Relaxed crystal structures

ZrB (Fm-3m), relaxed in PBE:
{"group": "Fm-3m", "cell": {"a": 4.904}, "sites": [["Zr", "4a", 0, 0, 0], ["B", "4b", 0.5, 0.5, 0.5]]}

HfAs (Fm-3m), relaxed in PBE:
{"group": "Fm-3m", "cell": {"a": 5.423}, "sites": [["Hf", "4a", 0, 0, 0], ["As", "4b", 0.5, 0.5, 0.5]]}

ZrSi (Fm-3m), relaxed in PBE:
{"group": "Fm-3m", "cell": {"a": 5.396}, "sites": [["Zr", "4a", 0, 0, 0], ["Si", "4b", 0.5, 0.5, 0.5]]}

ZrGe (Fm-3m), relaxed in PBE:
{"group": "Fm-3m", "cell": {"a": 5.478}, "sites": [["Zr", "4a", 0, 0, 0], ["Ge", "4b", 0.5, 0.5, 0.5]]}

HfGe (Fm-3m), relaxed in PBE:
{"group": "Fm-3m", "cell": {"a": 5.439}, "sites": [["Hf", "4a", 0, 0, 0], ["Ge", "4b", 0.5, 0.5, 0.5]]}

HfB (Fm-3m), relaxed in PBE:
{"group": "Fm-3m", "cell": {"a": 4.834}, "sites": [["Hf", "4a", 0, 0, 0], ["B", "4b", 0.5, 0.5, 0.5]]}

WB (Fm-3m), relaxed in PBE:
{"group": "Fm-3m", "cell": {"a": 4.47}, "sites": [["W", "4a", 0, 0, 0], ["B", "4b", 0.5, 0.5, 0.5]]}

HfSi (Fm-3m), relaxed in PBE:
{"group": "Fm-3m", "cell": {"a": 5.355}, "sites": [["Hf", "4a", 0, 0, 0], ["Si", "4b", 0.5, 0.5, 0.5]]}

Zr4Ge3As (Pm-3m), relaxed in PBE:
{"group": "Pm-3m", "cell": {"a": 5.476}, "sites": [["Zr", "1a", 0, 0, 0], ["Zr", "3c", 0, 0.5, 0.5], ["As", "1b", 0.5, 0.5, 0.5], ["Ge", "3d", 0.5, 0, 0]]}
